Relaxed structures from a DFT study of POF3 adsorbed on Mo(110)

They can include metastable forms and reference structures, such as a clean host or a free molecule. Learned potentials proposed many of the starting structures, and made any amorphous part.

A slab (F3Mo64OP), relaxed in rev-vdW-DF2 with the first 32 atoms held:
69
Lattice="10.9074 0 0 -3.6358 10.2836 0 0 0 25" pbc="T T F"
Mo 0 0 6
Mo 2.727 0 6
Mo 5.454 0 6
Mo 8.181 0 6
Mo -0.909 2.571 6
Mo 1.818 2.571 6
Mo 4.545 2.571 6
Mo 7.272 2.571 6
Mo -1.818 5.142 6
Mo 0.909 5.142 6
Mo 3.636 5.142 6
Mo 6.363 5.142 6
Mo -2.727 7.713 6
Mo 0 7.713 6
Mo 2.727 7.713 6
Mo 5.454 7.713 6
Mo 0.909 1.285 8.226
Mo 3.636 1.285 8.226
Mo 6.363 1.285 8.226
Mo 9.089 1.285 8.226
Mo 0 3.856 8.226
Mo 2.727 3.856 8.226
Mo 5.454 3.856 8.226
Mo 8.181 3.856 8.226
Mo -0.909 6.427 8.226
Mo 1.818 6.427 8.226
Mo 4.545 6.427 8.226
Mo 7.272 6.427 8.226
Mo -1.818 8.998 8.226
Mo 0.909 8.998 8.226
Mo 3.636 8.998 8.226
Mo 6.363 8.998 8.226
Mo 2.729 0 10.462
Mo 5.454 0.001 10.459
Mo -0.909 2.574 10.461
Mo 1.815 2.568 10.465
Mo 4.545 2.571 10.462
Mo 7.272 2.569 10.46
Mo -1.817 5.143 10.459
Mo 0.908 5.142 10.461
Mo 3.637 5.143 10.463
Mo 6.363 5.139 10.462
Mo -0.002 7.712 10.46
Mo 2.724 7.712 10.46
Mo 5.455 7.715 10.463
Mo 8.169 7.721 10.47
Mo 4.557 10.276 10.467
Mo 7.27 10.282 10.464
Mo 0.92 1.302 12.592
Mo 3.644 1.287 12.601
Mo 6.36 1.287 12.601
Mo 9.094 1.297 12.582
Mo -0.003 3.864 12.6
Mo 2.729 3.859 12.602
Mo 5.456 3.852 12.601
Mo 8.181 3.855 12.602
Mo -0.905 6.425 12.602
Mo 1.813 6.431 12.602
Mo 4.533 6.414 12.596
Mo 7.268 6.412 12.577
Mo -1.805 9.007 12.582
Mo 0.909 8.999 12.601
Mo 3.627 8.985 12.577
Mo 6.358 9.001 12.698
O 6.473 9.039 15.01
P 5.583 8.508 16.047
F 5.376 6.985 16.106
F 4.149 9.06 16.105
F 6.092 8.809 17.471

A slab (F3Mo64OP), relaxed in rev-vdW-DF2 with the first 32 atoms held:
69
Lattice="10.9074 0 0 -3.6358 10.2836 0 0 0 25" pbc="T T F"
Mo 0 0 6
Mo 2.727 0 6
Mo 5.454 0 6
Mo 8.181 0 6
Mo -0.909 2.571 6
Mo 1.818 2.571 6
Mo 4.545 2.571 6
Mo 7.272 2.571 6
Mo -1.818 5.142 6
Mo 0.909 5.142 6
Mo 3.636 5.142 6
Mo 6.363 5.142 6
Mo -2.727 7.713 6
Mo 0 7.713 6
Mo 2.727 7.713 6
Mo 5.454 7.713 6
Mo 0.909 1.285 8.226
Mo 3.636 1.285 8.226
Mo 6.363 1.285 8.226
Mo 9.089 1.285 8.226
Mo 0 3.856 8.226
Mo 2.727 3.856 8.226
Mo 5.454 3.856 8.226
Mo 8.181 3.856 8.226
Mo -0.909 6.427 8.226
Mo 1.818 6.427 8.226
Mo 4.545 6.427 8.226
Mo 7.272 6.427 8.226
Mo -1.818 8.998 8.226
Mo 0.909 8.998 8.226
Mo 3.636 8.998 8.226
Mo 6.363 8.998 8.226
Mo 4.531 10.263 10.432
Mo 2.719 0.011 10.459
Mo 5.452 0.005 10.465
Mo 10.898 0.015 10.48
Mo -0.905 2.576 10.487
Mo 1.822 2.568 10.464
Mo 4.545 2.568 10.46
Mo 7.284 2.564 10.474
Mo -1.815 5.14 10.459
Mo 0.918 5.149 10.461
Mo 3.64 5.144 10.462
Mo 6.374 5.132 10.459
Mo -2.726 7.709 10.45
Mo 0.001 7.714 10.464
Mo 2.722 7.708 10.467
Mo 5.457 7.714 10.469
Mo 3.601 1.296 12.609
Mo 6.373 1.267 12.596
Mo 5.433 3.846 12.586
Mo 0.039 3.927 12.577
Mo 2.751 3.858 12.597
Mo 1.841 6.439 12.601
Mo 4.536 6.426 12.598
Mo 7.296 6.409 12.591
Mo -0.907 6.458 12.587
Mo -1.818 8.999 12.59
Mo 0.91 8.999 12.598
Mo 3.62 8.992 12.597
Mo 6.338 8.963 12.567
Mo 0.961 1.227 12.703
Mo 9.065 1.287 12.657
Mo 8.127 3.905 12.677
O -0.328 1.23 14.351
P 9.473 2.438 14.723
F 8.274 3.803 14.928
F -0.282 3.554 15.069
F 9.154 1.969 16.191

A slab (F3Mo64OP), relaxed in rev-vdW-DF2 with the first 32 atoms held:
69
Lattice="10.9074 0 0 -3.6358 10.2836 0 0 0 25" pbc="T T F"
Mo 0 0 6
Mo 2.727 0 6
Mo 5.454 0 6
Mo 8.181 0 6
Mo -0.909 2.571 6
Mo 1.818 2.571 6
Mo 4.545 2.571 6
Mo 7.272 2.571 6
Mo -1.818 5.142 6
Mo 0.909 5.142 6
Mo 3.636 5.142 6
Mo 6.363 5.142 6
Mo -2.727 7.713 6
Mo 0 7.713 6
Mo 2.727 7.713 6
Mo 5.454 7.713 6
Mo 0.909 1.285 8.226
Mo 3.636 1.285 8.226
Mo 6.363 1.285 8.226
Mo 9.089 1.285 8.226
Mo 0 3.856 8.226
Mo 2.727 3.856 8.226
Mo 5.454 3.856 8.226
Mo 8.181 3.856 8.226
Mo -0.909 6.427 8.226
Mo 1.818 6.427 8.226
Mo 4.545 6.427 8.226
Mo 7.272 6.427 8.226
Mo -1.818 8.998 8.226
Mo 0.909 8.998 8.226
Mo 3.636 8.998 8.226
Mo 6.363 8.998 8.226
Mo 2.729 0.002 10.464
Mo 5.442 0.007 10.467
Mo 8.18 -0.001 10.459
Mo 10.906 0 10.462
Mo -0.907 2.571 10.46
Mo 1.829 2.562 10.47
Mo 4.544 2.568 10.463
Mo 7.275 2.571 10.46
Mo -1.817 5.141 10.461
Mo 0.908 5.141 10.459
Mo 3.635 5.144 10.462
Mo 6.361 5.14 10.463
Mo -2.724 7.716 10.465
Mo 0.001 7.71 10.461
Mo 2.726 7.715 10.46
Mo 5.454 7.713 10.462
Mo 0.896 1.277 12.582
Mo 6.371 1.299 12.577
Mo 9.09 1.284 12.601
Mo -0.004 3.859 12.602
Mo 2.73 3.872 12.577
Mo 5.465 3.87 12.596
Mo 8.186 3.853 12.602
Mo -0.906 6.42 12.6
Mo 1.817 6.429 12.602
Mo 4.542 6.431 12.601
Mo 7.269 6.425 12.602
Mo -1.829 8.982 12.592
Mo 0.904 8.986 12.582
Mo 3.639 8.997 12.601
Mo 6.354 8.997 12.601
Mo 3.64 1.282 12.698
O 3.525 1.24 15.009
P 4.412 1.773 16.048
F 5.849 1.228 16.105
F 4.612 3.296 16.111
F 3.905 1.466 17.471

A slab (F3Mo64OP), relaxed in rev-vdW-DF2 with the first 32 atoms held:
69
Lattice="10.9074 0 0 -3.6358 10.2836 0 0 0 25" pbc="T T F"
Mo 0 0 6
Mo 2.727 0 6
Mo 5.454 0 6
Mo 8.181 0 6
Mo -0.909 2.571 6
Mo 1.818 2.571 6
Mo 4.545 2.571 6
Mo 7.272 2.571 6
Mo -1.818 5.142 6
Mo 0.909 5.142 6
Mo 3.636 5.142 6
Mo 6.363 5.142 6
Mo -2.727 7.713 6
Mo 0 7.713 6
Mo 2.727 7.713 6
Mo 5.454 7.713 6
Mo 0.909 1.285 8.226
Mo 3.636 1.285 8.226
Mo 6.363 1.285 8.226
Mo 9.089 1.285 8.226
Mo 0 3.856 8.226
Mo 2.727 3.856 8.226
Mo 5.454 3.856 8.226
Mo 8.181 3.856 8.226
Mo -0.909 6.427 8.226
Mo 1.818 6.427 8.226
Mo 4.545 6.427 8.226
Mo 7.272 6.427 8.226
Mo -1.818 8.998 8.226
Mo 0.909 8.998 8.226
Mo 3.636 8.998 8.226
Mo 6.363 8.998 8.226
Mo 0.002 0.003 10.465
Mo 5.453 0.002 10.46
Mo 8.18 0.001 10.462
Mo 1.819 2.573 10.464
Mo 4.533 2.579 10.467
Mo 7.271 2.57 10.459
Mo 9.997 2.571 10.462
Mo -1.816 5.142 10.46
Mo 0.92 5.133 10.47
Mo 3.635 5.139 10.463
Mo 6.366 5.142 10.46
Mo -2.726 7.713 10.461
Mo -0.001 7.712 10.459
Mo 2.726 7.715 10.462
Mo 5.452 7.712 10.463
Mo -0.909 10.281 10.461
Mo 0.898 1.269 12.592
Mo 3.631 1.274 12.582
Mo 6.366 1.285 12.601
Mo 9.081 1.284 12.601
Mo -0.013 3.848 12.582
Mo 5.462 3.87 12.578
Mo 8.181 3.855 12.601
Mo -0.913 6.43 12.602
Mo 1.821 6.443 12.576
Mo 4.557 6.441 12.595
Mo 7.277 6.424 12.602
Mo -1.815 8.991 12.6
Mo 0.908 9 12.602
Mo 3.633 9.003 12.601
Mo 6.36 8.996 12.602
Mo 2.731 3.854 12.698
O 2.613 3.814 15.009
P 3.485 4.37 16.049
F 4.933 3.855 16.113
F 3.654 5.898 16.106
F 2.979 4.059 17.471

A slab (F3Mo64OP), relaxed in rev-vdW-DF2 with the first 32 atoms held:
69
Lattice="10.9074 0 0 -3.6358 10.2836 0 0 0 25" pbc="T T F"
Mo 0 0 6
Mo 2.727 0 6
Mo 5.454 0 6
Mo 8.181 0 6
Mo -0.909 2.571 6
Mo 1.818 2.571 6
Mo 4.545 2.571 6
Mo 7.272 2.571 6
Mo -1.818 5.142 6
Mo 0.909 5.142 6
Mo 3.636 5.142 6
Mo 6.363 5.142 6
Mo -2.727 7.713 6
Mo 0 7.713 6
Mo 2.727 7.713 6
Mo 5.454 7.713 6
Mo 0.909 1.285 8.226
Mo 3.636 1.285 8.226
Mo 6.363 1.285 8.226
Mo 9.089 1.285 8.226
Mo 0 3.856 8.226
Mo 2.727 3.856 8.226
Mo 5.454 3.856 8.226
Mo 8.181 3.856 8.226
Mo -0.909 6.427 8.226
Mo 1.818 6.427 8.226
Mo 4.545 6.427 8.226
Mo 7.272 6.427 8.226
Mo -1.818 8.998 8.226
Mo 0.909 8.998 8.226
Mo 3.636 8.998 8.226
Mo 6.363 8.998 8.226
Mo 2.727 0.001 10.459
Mo 5.453 0 10.462
Mo 8.181 0.002 10.463
Mo -0.907 2.573 10.463
Mo 1.807 2.58 10.467
Mo 4.542 2.571 10.46
Mo 7.269 2.571 10.462
Mo -1.806 5.134 10.47
Mo 0.907 5.14 10.464
Mo 3.638 5.142 10.461
Mo 6.363 5.143 10.459
Mo -2.727 7.711 10.46
Mo -0.001 7.715 10.462
Mo 2.724 7.709 10.465
Mo 5.454 7.712 10.461
Mo -3.635 10.281 10.461
Mo 0.899 1.273 12.578
Mo 3.637 1.283 12.602
Mo 6.357 1.287 12.601
Mo 9.08 1.27 12.595
Mo 8.167 3.847 12.576
Mo 2.737 3.864 12.582
Mo 5.452 3.857 12.602
Mo -0.905 6.442 12.582
Mo 1.83 6.443 12.592
Mo 4.552 6.427 12.6
Mo 7.268 6.43 12.602
Mo -1.817 8.998 12.601
Mo 0.907 9.007 12.601
Mo 3.638 9.001 12.602
Mo 6.367 8.994 12.602
Mo 0.003 3.854 12.698
O 0.009 3.978 15.009
F 0.686 1.762 16.119
F 9.255 2.349 16.111
P -0.251 2.98 16.053
F -0.111 3.561 17.474

A slab (F3Mo64OP), relaxed in rev-vdW-DF2 with the first 32 atoms held:
69
Lattice="10.9074 0 0 -3.6358 10.2836 0 0 0 25" pbc="T T F"
Mo 0 0 6
Mo 2.727 0 6
Mo 5.454 0 6
Mo 8.181 0 6
Mo -0.909 2.571 6
Mo 1.818 2.571 6
Mo 4.545 2.571 6
Mo 7.272 2.571 6
Mo -1.818 5.142 6
Mo 0.909 5.142 6
Mo 3.636 5.142 6
Mo 6.363 5.142 6
Mo -2.727 7.713 6
Mo 0 7.713 6
Mo 2.727 7.713 6
Mo 5.454 7.713 6
Mo 0.909 1.285 8.226
Mo 3.636 1.285 8.226
Mo 6.363 1.285 8.226
Mo 9.089 1.285 8.226
Mo 0 3.856 8.226
Mo 2.727 3.856 8.226
Mo 5.454 3.856 8.226
Mo 8.181 3.856 8.226
Mo -0.909 6.427 8.226
Mo 1.818 6.427 8.226
Mo 4.545 6.427 8.226
Mo 7.272 6.427 8.226
Mo -1.818 8.998 8.226
Mo 0.909 8.998 8.226
Mo 3.636 8.998 8.226
Mo 6.363 8.998 8.226
Mo 2.713 7.692 10.432
Mo 8.184 0.005 10.487
Mo -0.9 2.578 10.461
Mo 1.822 2.573 10.462
Mo 4.556 2.561 10.459
Mo 7.274 2.569 10.459
Mo -1.817 5.144 10.464
Mo 0.905 5.137 10.466
Mo 3.64 5.142 10.469
Mo 6.364 5.138 10.45
Mo -0.002 7.718 10.465
Mo 5.445 7.727 10.48
Mo 8.173 7.723 10.459
Mo -3.632 10.28 10.465
Mo -0.908 10.281 10.461
Mo 1.83 10.276 10.474
Mo 0.933 1.287 12.597
Mo 3.615 1.275 12.586
Mo 9.128 1.356 12.576
Mo 5.478 3.838 12.591
Mo 0.023 3.868 12.601
Mo 2.718 3.855 12.598
Mo 8.183 3.887 12.587
Mo -0.908 6.428 12.599
Mo 1.802 6.421 12.597
Mo 4.521 6.392 12.567
Mo 7.271 6.428 12.59
Mo -1.853 9.009 12.609
Mo 0.92 8.979 12.596
Mo 6.309 1.334 12.678
Mo 6.415 8.939 12.703
Mo 3.611 9 12.657
O 5.127 8.942 14.353
P 4.021 10.149 14.723
F 6.453 1.234 14.924
F 8.806 0.983 15.071
F 3.7 9.684 16.192
